Relaxed structures from a DFT study of these cases:
- Cl in place of one Mo atom 3.1 Å below the Si-terminated tetragonal MoSi2(112) surface
- Cl in place of one Mo atom 5.0 Å below the Si-terminated tetragonal MoSi2(112) surface

They can include metastable forms, forms that only their symmetry keeps from distorting, and reference structures, such as a clean host or a free molecule. Many lattices were held, and may come from another functional. Learned potentials proposed many of the starting structures, and made any amorphous part.

A slab (1 Cl, 19 Mo and 48 Si atoms), relaxed in rev-vdW-DF2 with the first 20 atoms held:
68
Lattice="9.0932 0 0 -4.5466 9.0856 0 0 0 24" pbc="T T F"
Si 2.273 3.452 5.5
Si 6.82 3.452 5.5
Si -2.273 7.995 5.5
Si 2.273 7.995 5.5
Si 0 2.289 6.172
Si 4.546 2.289 6.172
Si 0 6.832 6.172
Si 4.546 6.832 6.172
Mo 2.273 1.168 6.82
Mo 6.82 1.168 6.82
Mo -2.273 5.711 6.82
Mo 2.273 5.711 6.82
Si 0 0.047 7.468
Si 4.546 0.047 7.468
Si 0 4.59 7.468
Si 4.546 4.59 7.468
Si 2.273 3.426 8.141
Si 6.82 3.426 8.141
Si -2.273 7.969 8.141
Si 2.273 7.969 8.141
Mo 0.003 2.293 8.798
Mo 4.545 2.292 8.798
Mo 0.002 6.839 8.79
Mo 4.544 6.837 8.793
Si 2.272 1.157 9.403
Si 6.821 1.164 9.405
Si -2.273 5.708 9.422
Si 2.273 5.707 9.401
Si 4.549 0.004 10.102
Si 9.09 0.003 10.098
Si -0.001 4.55 10.093
Si 4.552 4.552 10.094
Mo 2.275 3.42 10.761
Mo 6.824 3.42 10.752
Mo -2.275 7.962 10.754
Mo 2.273 7.97 10.761
Si -0.003 2.291 11.425
Si 4.549 2.288 11.408
Si -0.009 6.831 11.405
Si 4.544 6.832 11.415
Si 2.28 1.134 12.087
Si 6.822 1.156 12.092
Si -2.279 5.688 12.14
Si 2.274 5.699 12.081
Mo 0.019 0.005 12.729
Mo 4.528 4.547 12.693
Mo 0.02 4.564 12.697
Mo -0.015 9.078 12.738
Si 2.254 3.404 13.312
Si 6.829 3.474 13.306
Si -2.307 7.949 13.316
Si 2.249 7.952 13.335
Si 4.583 2.328 14.075
Si 0 6.766 14.126
Si 0.042 2.263 14.156
Si 4.554 6.775 14.15
Mo 2.305 1.119 14.648
Mo 6.851 1.147 14.626
Mo 2.266 5.639 14.642
Si 0.047 4.526 15.301
Si 4.773 4.692 15.339
Si 0.098 0.032 15.357
Si 4.683 0.251 15.368
Si 2.605 3.339 15.745
Si 6.966 3.458 15.739
Si -1.596 7.787 15.658
Si 2.579 7.888 15.784
Cl -2.054 7.063 17.569

A slab (1 Cl, 19 Mo and 48 Si atoms), relaxed in rev-vdW-DF2 with the first 20 atoms held:
68
Lattice="9.0932 0 0 -4.5466 9.0856 0 0 0 24" pbc="T T F"
Si 2.273 3.452 5.5
Si 6.82 3.452 5.5
Si -2.273 7.995 5.5
Si 2.273 7.995 5.5
Si 0 2.289 6.172
Si 4.546 2.289 6.172
Si 0 6.832 6.172
Si 4.546 6.832 6.172
Mo 2.273 1.168 6.82
Mo 6.82 1.168 6.82
Mo -2.273 5.711 6.82
Mo 2.273 5.711 6.82
Si 0 0.047 7.468
Si 4.546 0.047 7.468
Si 0 4.59 7.468
Si 4.546 4.59 7.468
Si 2.273 3.426 8.141
Si 6.82 3.426 8.141
Si -2.273 7.969 8.141
Si 2.273 7.969 8.141
Mo 0.002 2.293 8.797
Mo 4.544 2.292 8.798
Mo 0.002 6.838 8.793
Mo 4.545 6.839 8.79
Si 2.274 1.157 9.403
Si 6.819 1.164 9.406
Si -2.274 5.708 9.423
Si 2.273 5.708 9.401
Si -0.001 0.003 10.101
Si 4.55 0.004 10.101
Si 4.548 4.549 10.092
Si -0.005 4.552 10.093
Mo 2.27 3.42 10.76
Mo 6.815 3.421 10.752
Mo -2.273 7.961 10.756
Mo 2.273 7.97 10.762
Si -0.005 2.287 11.406
Si 4.547 2.29 11.427
Si 0.001 6.832 11.416
Si 4.555 6.83 11.405
Si 2.267 1.133 12.087
Si 6.814 1.157 12.094
Si -2.271 5.688 12.14
Si 2.271 5.699 12.08
Mo 4.525 0.003 12.733
Mo 0.016 4.545 12.692
Mo 4.524 4.564 12.692
Mo -4.534 9.079 12.738
Si 2.288 3.404 13.308
Si 6.807 3.475 13.31
Si -2.242 7.947 13.321
Si 2.303 7.951 13.334
Si -0.036 2.324 14.066
Si -0.017 6.773 14.147
Si 4.546 6.761 14.125
Si 4.503 2.275 14.157
Mo 2.234 1.123 14.645
Mo 6.785 1.149 14.627
Mo 2.281 5.64 14.637
Si 4.5 4.515 15.304
Si -0.232 4.7 15.332
Si 4.444 0.067 15.372
Si 8.952 0.259 15.365
Si 1.971 3.349 15.744
Si 6.678 3.462 15.743
Si -2.964 7.791 15.657
Si 1.929 7.884 15.769
Cl -2.495 7.073 17.567

A slab (1 Cl, 19 Mo and 48 Si atoms), relaxed in rev-vdW-DF2 with the first 20 atoms held:
68
Lattice="9.0932 0 0 -4.5466 9.0856 0 0 0 24" pbc="T T F"
Si 2.273 3.452 5.5
Si 6.82 3.452 5.5
Si -2.273 7.995 5.5
Si 2.273 7.995 5.5
Si 0 2.289 6.172
Si 4.546 2.289 6.172
Si 0 6.832 6.172
Si 4.546 6.832 6.172
Mo 2.273 1.168 6.82
Mo 6.82 1.168 6.82
Mo -2.273 5.711 6.82
Mo 2.273 5.711 6.82
Si 0 0.047 7.468
Si 4.546 0.047 7.468
Si 0 4.59 7.468
Si 4.546 4.59 7.468
Si 2.273 3.426 8.141
Si 6.82 3.426 8.141
Si -2.273 7.969 8.141
Si 2.273 7.969 8.141
Mo 0 2.293 8.794
Mo 4.547 2.306 8.776
Mo 0.001 6.832 8.798
Mo 4.547 6.826 8.764
Si 2.279 1.162 9.408
Si 6.814 1.162 9.408
Si -2.264 5.699 9.411
Si 2.264 5.698 9.41
Si 4.547 0.035 10.099
Si 0.001 4.538 10.116
Si 4.547 4.513 10.085
Si 0.001 0.019 10.173
Mo -2.236 7.965 10.708
Mo 2.237 7.966 10.708
Mo 2.27 3.421 10.763
Mo 6.823 3.422 10.763
Si 4.547 6.758 11.277
Si 0 2.306 11.443
Si 0 6.834 11.432
Si 4.546 2.308 11.458
Si 2.181 1.108 12.107
Si 6.913 1.108 12.107
Si -2.314 5.727 12.126
Si 2.315 5.729 12.125
Mo 4.547 0.033 12.712
Mo 4.546 4.541 12.729
Mo 0 4.558 12.731
Cl 4.551 8.207 13.115
Si 2.282 3.415 13.342
Si 6.81 3.416 13.344
Si -2.117 7.954 13.333
Si 2.12 7.958 13.331
Si 4.546 2.242 14.128
Si -0.001 2.308 14.149
Si 0.001 6.846 14.311
Mo 2.293 1.132 14.69
Mo 6.802 1.131 14.689
Mo -2.288 5.673 14.69
Mo 2.291 5.673 14.687
Si 4.546 6.737 14.904
Si 4.545 0.034 15.343
Si 4.536 4.387 15.335
Si -0.01 4.519 15.331
Si 0.001 0.189 15.479
Si -2.36 7.93 15.839
Si 2.34 7.93 15.838
Si 2.2 3.345 15.874
Si 6.828 3.345 15.878

A slab (1 Cl, 19 Mo and 48 Si atoms), relaxed in rev-vdW-DF2 with the first 20 atoms held:
68
Lattice="9.0932 0 0 -4.5466 9.0856 0 0 0 24" pbc="T T F"
Si 2.273 3.452 5.5
Si 6.82 3.452 5.5
Si -2.273 7.995 5.5
Si 2.273 7.995 5.5
Si 0 2.289 6.172
Si 4.546 2.289 6.172
Si 0 6.832 6.172
Si 4.546 6.832 6.172
Mo 2.273 1.168 6.82
Mo 6.82 1.168 6.82
Mo -2.273 5.711 6.82
Mo 2.273 5.711 6.82
Si 0 0.047 7.468
Si 4.546 0.047 7.468
Si 0 4.59 7.468
Si 4.546 4.59 7.468
Si 2.273 3.426 8.141
Si 6.82 3.426 8.141
Si -2.273 7.969 8.141
Si 2.273 7.969 8.141
Mo 0.003 2.296 8.801
Mo 4.545 2.299 8.792
Mo -0.001 6.836 8.817
Mo 4.55 6.828 8.778
Si 2.273 1.157 9.408
Si 6.821 1.16 9.383
Si -2.272 5.703 9.404
Si 2.279 5.694 9.402
Si 4.541 0.026 10.101
Si 0.005 4.532 10.112
Si 4.554 4.541 10.096
Si -0.003 0.01 10.198
Mo 2.265 7.952 10.727
Mo 2.284 3.421 10.766
Mo 6.819 3.427 10.759
Mo -2.273 7.962 10.762
Si 4.563 6.807 11.314
Si 0.008 2.305 11.434
Si 4.53 2.317 11.44
Si 0.008 6.818 11.42
Si 6.796 1.161 11.996
Si 2.167 1.099 12.121
Si -2.279 5.697 12.11
Si 2.332 5.673 12.084
Mo 4.574 0.012 12.704
Mo 0.024 4.55 12.728
Mo 4.567 4.582 12.754
Si 2.292 3.394 13.346
Si 2.043 7.792 13.31
Si -2.133 7.971 13.311
Si 6.863 3.392 13.356
Cl 4.134 8.739 13.486
Si 4.611 2.242 14.098
Si -0.033 6.807 14.247
Si 0.062 2.431 14.344
Mo 6.9 1.062 14.577
Mo 2.338 1.124 14.686
Mo -2.248 5.641 14.652
Mo 2.29 5.634 14.685
Si 4.54 6.627 14.854
Si 4.548 0.108 15.343
Si 4.587 4.346 15.384
Si -0.007 4.557 15.392
Si 0.07 0.237 15.731
Si -2.526 7.869 15.799
Si 2.262 3.326 15.897
Si 1.868 7.81 15.941
Si 6.846 3.248 15.957

A slab (1 Cl, 19 Mo and 48 Si atoms), relaxed in rev-vdW-DF2 with the first 20 atoms held:
68
Lattice="9.0932 0 0 -4.5466 9.0856 0 0 0 24" pbc="T T F"
Si 2.273 3.452 5.5
Si 6.82 3.452 5.5
Si -2.273 7.995 5.5
Si 2.273 7.995 5.5
Si 0 2.289 6.172
Si 4.546 2.289 6.172
Si 0 6.832 6.172
Si 4.546 6.832 6.172
Mo 2.273 1.168 6.82
Mo 6.82 1.168 6.82
Mo -2.273 5.711 6.82
Mo 2.273 5.711 6.82
Si 0 0.047 7.468
Si 4.546 0.047 7.468
Si 0 4.59 7.468
Si 4.546 4.59 7.468
Si 2.273 3.426 8.141
Si 6.82 3.426 8.141
Si -2.273 7.969 8.141
Si 2.273 7.969 8.141
Mo 0.001 2.293 8.797
Mo 4.547 2.302 8.794
Mo -0.004 6.843 8.804
Mo 4.548 6.838 8.787
Si 2.271 1.154 9.388
Si 6.823 1.153 9.381
Si -2.29 5.705 9.402
Si 2.29 5.705 9.404
Si 4.553 0.008 10.097
Si 0.003 4.57 10.081
Si 4.545 4.578 10.133
Si -0.003 0.005 10.158
Mo 6.821 3.402 10.745
Mo 2.289 7.961 10.75
Mo 2.272 3.396 10.758
Mo -2.293 7.968 10.755
Si 4.565 2.302 11.43
Si -0.003 2.395 11.396
Si 0.008 6.844 11.447
Si 4.542 6.946 11.535
Si 2.399 1.11 12.035
Si 6.749 1.104 12.017
Si -2.29 5.674 12.068
Si 2.28 5.671 12.092
Mo -0.002 4.628 12.643
Mo 4.548 4.535 12.743
Mo 0.02 9.08 12.7
Si 6.914 3.395 13.345
Si -2.19 7.945 13.283
Si 2.281 7.926 13.339
Si 2.199 3.369 13.362
Cl 0.041 1.053 13.59
Si 4.55 2.261 14.2
Si 4.449 6.717 14.169
Si -0.035 6.832 14.183
Mo 2.337 1.089 14.578
Mo 6.844 1.1 14.557
Mo -2.291 5.653 14.616
Mo 2.218 5.6 14.653
Si -0.118 4.49 15.154
Si 4.528 0.036 15.327
Si 4.476 4.533 15.345
Si -2.979 7.924 15.628
Si 6.647 3.32 15.815
Si 1.913 3.241 15.85
Si 2.027 7.856 15.86
Si 4.043 9.072 16.289
Si -0.423 2.35 16.657

A slab (1 Cl, 19 Mo and 48 Si atoms), relaxed in rev-vdW-DF2 with the first 20 atoms held:
68
Lattice="9.0932 0 0 -4.5466 9.0856 0 0 0 24" pbc="T T F"
Si 2.273 3.452 5.5
Si 6.82 3.452 5.5
Si -2.273 7.995 5.5
Si 2.273 7.995 5.5
Si 0 2.289 6.172
Si 4.546 2.289 6.172
Si 0 6.832 6.172
Si 4.546 6.832 6.172
Mo 2.273 1.168 6.82
Mo 6.82 1.168 6.82
Mo -2.273 5.711 6.82
Mo 2.273 5.711 6.82
Si 0 0.047 7.468
Si 4.546 0.047 7.468
Si 0 4.59 7.468
Si 4.546 4.59 7.468
Si 2.273 3.426 8.141
Si 6.82 3.426 8.141
Si -2.273 7.969 8.141
Si 2.273 7.969 8.141
Mo 0 2.295 8.806
Mo 4.548 2.295 8.806
Mo -0.03 6.84 8.757
Mo 4.577 6.841 8.757
Si 2.273 5.621 9.282
Si 2.274 1.154 9.408
Si 6.821 1.16 9.413
Si -2.273 5.702 9.411
Si 0.013 4.59 10.11
Si 4.532 4.59 10.11
Si 0.085 9.075 10.125
Si 4.461 9.075 10.125
Mo -2.273 7.988 10.749
Mo 2.272 3.432 10.756
Mo 6.818 3.427 10.754
Cl 2.274 7.191 11.121
Si 0.001 2.306 11.449
Si 4.545 2.306 11.449
Si -0.156 6.873 11.469
Si 4.703 6.873 11.468
Si 2.272 1.141 12.079
Si 6.819 1.096 12.075
Si -2.275 5.662 12.112
Si 2.27 5.406 12.281
Mo -0.014 4.565 12.732
Mo 4.554 4.567 12.733
Mo 0.017 0.046 12.759
Mo 4.528 0.049 12.758
Si 6.817 3.38 13.322
Si -2.273 7.952 13.341
Si 2.269 3.305 13.427
Si 2.268 8.027 13.529
Si 0.005 6.849 14.241
Si 4.529 6.848 14.229
Si -0.015 2.306 14.255
Si 4.543 2.306 14.259
Mo 2.27 1.103 14.67
Mo 6.817 1.166 14.687
Mo -2.276 5.663 14.664
Mo 2.269 5.662 14.69
Si -0.022 4.554 15.341
Si 4.516 4.557 15.342
Si 0.001 9.082 15.361
Si 4.507 9.082 15.362
Si 6.717 3.364 15.837
Si -2.339 7.872 15.833
Si 2.16 3.336 15.933
Si 2.217 7.907 16.006

A slab (1 Cl, 19 Mo and 48 Si atoms), relaxed in rev-vdW-DF2 with the first 20 atoms held:
68
Lattice="9.0932 0 0 -4.5466 9.0856 0 0 0 24" pbc="T T F"
Si 2.273 3.452 5.5
Si 6.82 3.452 5.5
Si -2.273 7.995 5.5
Si 2.273 7.995 5.5
Si 0 2.289 6.172
Si 4.546 2.289 6.172
Si 0 6.832 6.172
Si 4.546 6.832 6.172
Mo 2.273 1.168 6.82
Mo 6.82 1.168 6.82
Mo -2.273 5.711 6.82
Mo 2.273 5.711 6.82
Si 0 0.047 7.468
Si 4.546 0.047 7.468
Si 0 4.59 7.468
Si 4.546 4.59 7.468
Si 2.273 3.426 8.141
Si 6.82 3.426 8.141
Si -2.273 7.969 8.141
Si 2.273 7.969 8.141
Mo 0.005 2.288 8.81
Mo 4.552 2.296 8.803
Mo -0.012 6.827 8.772
Mo 4.552 6.834 8.814
Si 2.291 5.691 9.322
Si 2.246 1.159 9.405
Si 6.828 1.161 9.408
Si -2.272 5.698 9.405
Si 4.511 0.033 10.016
Si 0.038 4.541 10.086
Si 4.555 4.559 10.106
Si 4.43 9.05 10.151
Mo 2.297 3.444 10.763
Mo 6.845 3.42 10.764
Mo -2.251 7.969 10.76
Si 0.053 2.293 11.446
Si 4.593 2.286 11.431
Si -0.227 6.701 11.379
Si 4.64 6.88 11.437
Cl 1.852 7.651 11.502
Si 2.339 1.114 12.072
Si 6.914 1.226 12.147
Si -2.314 5.651 12.132
Si 2.296 5.477 12.287
Mo 0.009 4.55 12.733
Mo 4.57 4.555 12.726
Mo 0.097 9.053 12.681
Mo 0.065 0.016 12.765
Si 2.289 3.321 13.406
Si 6.853 3.408 13.371
Si -2.221 7.925 13.35
Si 2.508 7.94 13.824
Si 0.035 2.282 14.242
Si 4.593 2.277 14.204
Si 0.048 6.825 14.312
Si 4.633 6.816 14.337
Mo 2.343 1.084 14.637
Mo 6.858 1.133 14.682
Mo -2.222 5.645 14.677
Mo 2.317 5.628 14.732
Si 4.581 0.024 15.328
Si 0.001 0.039 15.413
Si 0.02 4.524 15.357
Si 4.562 4.516 15.358
Si 2.206 3.299 15.914
Si 6.728 3.336 15.893
Si -2.416 7.873 15.873
Si 1.937 7.829 16.257
